Relaxed structures from a DFT study of F on N's site next to a vacancy of Ga in GaN (P63mc)

They can include metastable forms, forms that only their symmetry keeps from distorting, and reference structures, such as a clean host or a free molecule. Many lattices were held, and may come from another functional. Learned potentials proposed many of the starting structures, and made any amorphous part.

A supercell with the defect (1 F, 35 Ga and 35 N atoms, charge -1), relaxed in r2SCAN:
71
Lattice="-7.9599 2.7574 5.1846 7.9599 -2.7574 5.1846 4.7759 8.2721 5.1846" pbc="T T T"
N 0.006 1.834 1.943
Ga -1.594 0.923 2.648
Ga 1.584 0.936 2.589
N 6.363 -1.817 4.542
N 1.591 0.926 4.543
N 4.77 0.929 4.545
N -1.581 1.043 4.5
N 0.022 3.693 4.548
N 3.176 3.685 4.546
N -3.206 3.696 4.557
Ga 3.161 7.366 5.119
Ga 4.801 -0.912 5.185
Ga -3.137 1.795 5.174
Ga -0.05 1.821 5.183
Ga 6.382 1.838 5.181
Ga 3.192 1.859 5.189
Ga -1.583 4.56 5.182
Ga 1.584 4.615 5.189
Ga 4.778 4.584 5.173
N 4.763 -0.917 7.124
N -3.189 1.847 7.139
N 3.183 1.837 7.141
N 6.363 1.834 7.141
N 0.003 1.85 7.139
N -4.777 4.602 7.143
N -1.589 4.601 7.139
N 1.597 4.593 7.129
N 7.95 4.598 7.141
N -0.006 7.362 7.129
N 3.165 7.364 7.112
N 4.771 4.586 7.156
N 6.374 7.36 7.152
Ga 4.751 6.451 7.548
Ga -1.59 0.877 7.729
Ga 9.591 3.699 7.731
Ga 1.575 0.934 7.78
Ga 4.777 0.907 7.794
Ga 7.961 0.911 7.784
Ga -3.178 3.673 7.774
Ga 0.008 3.679 7.788
Ga 3.163 3.678 7.778
Ga 6.384 3.671 7.771
Ga -4.798 6.445 7.781
Ga -1.567 6.434 7.803
Ga 1.592 6.435 7.836
Ga 7.979 6.426 7.766
Ga 0.015 9.182 7.794
F 4.991 6.31 9.648
N 1.586 0.917 9.729
N -0.007 3.651 9.736
N 3.168 3.685 9.73
N 6.367 3.672 9.73
N 9.526 3.676 9.73
N -1.61 6.436 9.745
N 1.492 6.371 9.687
N 7.961 6.433 9.724
N 0.002 9.195 9.735
N -3.165 9.182 9.767
Ga -0.015 1.834 10.371
Ga 3.169 1.828 10.374
Ga 4.764 4.418 10.435
Ga 7.965 4.589 10.379
Ga 1.573 4.653 10.369
Ga 0.062 7.338 10.359
Ga 6.517 7.447 10.434
Ga -1.57 10.107 10.354
N 1.582 4.589 12.326
N 4.783 4.596 12.329
N 6.367 7.349 12.326
N 3.195 7.346 12.454
Ga 4.732 6.46 12.954

A supercell with the defect (1 F, 35 Ga and 35 N atoms, charge -1), relaxed in HSE06:
71
Lattice="-7.9599 2.7574 5.1846 7.9599 -2.7574 5.1846 4.7759 8.2721 5.1846" pbc="T T T"
N 0.009 1.835 1.943
Ga -1.593 0.925 2.645
Ga 1.584 0.935 2.589
N 6.364 -1.814 4.548
N 1.593 0.923 4.544
N 4.769 0.93 4.545
N -1.582 1.07 4.491
N 0.024 3.696 4.548
N 3.175 3.685 4.545
N -3.208 3.702 4.557
Ga 3.159 7.368 5.111
Ga 4.802 -0.911 5.186
Ga -3.138 1.8 5.173
Ga -0.048 1.824 5.182
Ga 6.381 1.837 5.181
Ga 3.193 1.86 5.188
Ga -1.581 4.558 5.181
Ga 1.583 4.615 5.19
Ga 4.776 4.581 5.17
N 4.761 -0.915 7.124
N -3.19 1.848 7.14
N 3.183 1.838 7.141
N 6.363 1.834 7.142
N 0.004 1.85 7.14
N -4.777 4.602 7.144
N -1.589 4.6 7.139
N 1.597 4.59 7.13
N 7.948 4.599 7.142
N -0.009 7.364 7.129
N 3.167 7.364 7.112
N 6.375 7.36 7.15
N 4.77 4.586 7.154
Ga 4.752 6.45 7.527
Ga -1.59 0.881 7.732
Ga 9.587 3.698 7.736
Ga 1.575 0.935 7.779
Ga 4.777 0.908 7.794
Ga 7.962 0.911 7.784
Ga -3.179 3.674 7.773
Ga 0.008 3.679 7.789
Ga 3.164 3.678 7.777
Ga 6.383 3.671 7.771
Ga -4.799 6.445 7.78
Ga -1.568 6.433 7.803
Ga 1.591 6.434 7.833
Ga 7.978 6.426 7.765
Ga 0.016 9.182 7.793
F 5.003 6.304 9.647
N 1.586 0.917 9.728
N -0.009 3.648 9.736
N 3.17 3.685 9.731
N 6.366 3.67 9.731
N 9.522 3.676 9.736
N -1.616 6.434 9.744
N 1.467 6.358 9.678
N 7.963 6.435 9.726
N 0.003 9.195 9.734
N -3.163 9.181 9.773
Ga -0.014 1.834 10.372
Ga 3.167 1.828 10.373
Ga 4.766 4.409 10.437
Ga 7.963 4.59 10.38
Ga 1.571 4.652 10.368
Ga 0.056 7.337 10.358
Ga 6.524 7.449 10.436
Ga -1.568 10.108 10.351
N 1.581 4.59 12.326
N 4.781 4.594 12.328
N 6.367 7.35 12.325
N 3.193 7.348 12.494
Ga 4.734 6.459 12.956

A supercell with the defect (1 F, 35 Ga and 35 N atoms, charge -1), relaxed in PBEsol:
71
Lattice="-7.9599 2.7574 5.1846 7.9599 -2.7574 5.1846 4.7759 8.2721 5.1846" pbc="T T T"
N 0.008 1.835 1.943
Ga -1.593 0.926 2.648
Ga 1.584 0.936 2.589
N 6.363 -1.816 4.544
N 1.59 0.926 4.543
N 4.77 0.929 4.545
N -1.583 1.051 4.499
N 0.023 3.694 4.548
N 3.174 3.686 4.545
N -3.207 3.699 4.557
Ga 3.16 7.367 5.117
Ga 4.801 -0.911 5.187
Ga -3.138 1.798 5.175
Ga -0.05 1.823 5.183
Ga 6.381 1.837 5.182
Ga 3.192 1.859 5.189
Ga -1.583 4.557 5.183
Ga 1.583 4.616 5.191
Ga 4.776 4.583 5.171
N 4.763 -0.916 7.125
N -3.189 1.847 7.139
N 3.184 1.837 7.141
N 6.363 1.833 7.141
N 0.003 1.85 7.139
N -4.777 4.602 7.143
N -1.588 4.6 7.139
N 1.597 4.592 7.13
N 7.949 4.598 7.141
N -0.008 7.363 7.13
N 3.164 7.365 7.113
N 6.376 7.361 7.15
N 4.771 4.584 7.154
Ga 4.752 6.45 7.536
Ga -1.59 0.878 7.731
Ga 9.59 3.7 7.734
Ga 1.575 0.936 7.78
Ga 4.777 0.908 7.795
Ga 7.962 0.911 7.785
Ga -3.178 3.673 7.774
Ga 0.009 3.679 7.79
Ga 3.164 3.678 7.778
Ga 6.384 3.67 7.771
Ga -4.799 6.446 7.781
Ga -1.568 6.434 7.804
Ga 1.59 6.434 7.836
Ga 7.979 6.426 7.765
Ga 0.015 9.182 7.794
F 4.99 6.311 9.648
N 1.586 0.918 9.728
N -0.008 3.649 9.736
N 3.166 3.686 9.73
N 6.369 3.669 9.729
N 9.524 3.677 9.732
N -1.613 6.435 9.744
N 1.485 6.369 9.686
N 7.964 6.432 9.723
N 0.003 9.195 9.735
N -3.165 9.182 9.767
Ga -0.015 1.833 10.373
Ga 3.167 1.828 10.374
Ga 4.766 4.409 10.436
Ga 7.964 4.589 10.38
Ga 1.571 4.654 10.369
Ga 0.057 7.337 10.36
Ga 6.523 7.448 10.435
Ga -1.57 10.107 10.352
N 1.581 4.591 12.326
N 4.782 4.595 12.329
N 6.367 7.35 12.327
N 3.193 7.348 12.459
Ga 4.731 6.461 12.952

A supercell with the defect (1 F, 35 Ga and 35 N atoms, charge -1), relaxed in RPBE:
71
Lattice="-7.9599 2.7574 5.1846 7.9599 -2.7574 5.1846 4.7759 8.2721 5.1846" pbc="T T T"
N 0.001 1.834 1.944
Ga 1.582 0.938 2.588
Ga -1.594 0.92 2.661
N 6.362 -1.82 4.534
N 1.587 0.93 4.543
N 4.77 0.928 4.546
N -1.58 0.982 4.523
N 0.019 3.689 4.548
N 3.177 3.687 4.548
N -3.204 3.69 4.558
Ga 3.159 7.367 5.123
Ga 4.799 -0.915 5.185
Ga -3.129 1.786 5.173
Ga -0.059 1.815 5.182
Ga 6.381 1.838 5.182
Ga 3.191 1.859 5.189
Ga -1.584 4.561 5.182
Ga 1.582 4.617 5.189
Ga 4.781 4.586 5.173
N 4.766 -0.919 7.126
N -3.19 1.846 7.139
N 3.183 1.836 7.142
N 6.362 1.835 7.142
N 0.002 1.851 7.139
N -4.776 4.602 7.144
N -1.59 4.602 7.139
N 1.596 4.597 7.131
N 7.951 4.598 7.14
N -0.003 7.36 7.133
N 3.16 7.367 7.111
N 4.771 4.588 7.159
N 6.373 7.36 7.155
Ga 4.746 6.454 7.549
Ga -1.59 0.868 7.719
Ga 9.599 3.704 7.722
Ga 1.574 0.935 7.781
Ga 4.777 0.906 7.794
Ga 7.961 0.912 7.783
Ga -3.178 3.672 7.774
Ga 0.008 3.68 7.788
Ga 3.163 3.677 7.777
Ga 6.385 3.672 7.771
Ga -4.798 6.446 7.782
Ga -1.568 6.436 7.804
Ga 1.596 6.436 7.85
Ga 7.977 6.425 7.765
Ga 0.013 9.182 7.795
N 1.585 0.917 9.731
N -0.003 3.656 9.736
N 3.165 3.683 9.729
N 6.365 3.677 9.73
N 9.527 3.678 9.722
F 4.931 6.345 9.668
N -1.602 6.437 9.747
N 1.55 6.4 9.712
N 7.954 6.432 9.725
N 0.003 9.194 9.736
N -3.168 9.185 9.762
Ga -0.018 1.834 10.371
Ga 3.169 1.826 10.374
Ga 4.759 4.42 10.438
Ga 7.965 4.589 10.381
Ga 1.576 4.663 10.369
Ga 0.075 7.335 10.358
Ga 6.51 7.451 10.436
Ga -1.571 10.105 10.354
N 1.582 4.59 12.326
N 4.783 4.598 12.332
N 6.365 7.348 12.329
N 3.196 7.346 12.386
Ga 4.723 6.466 12.947
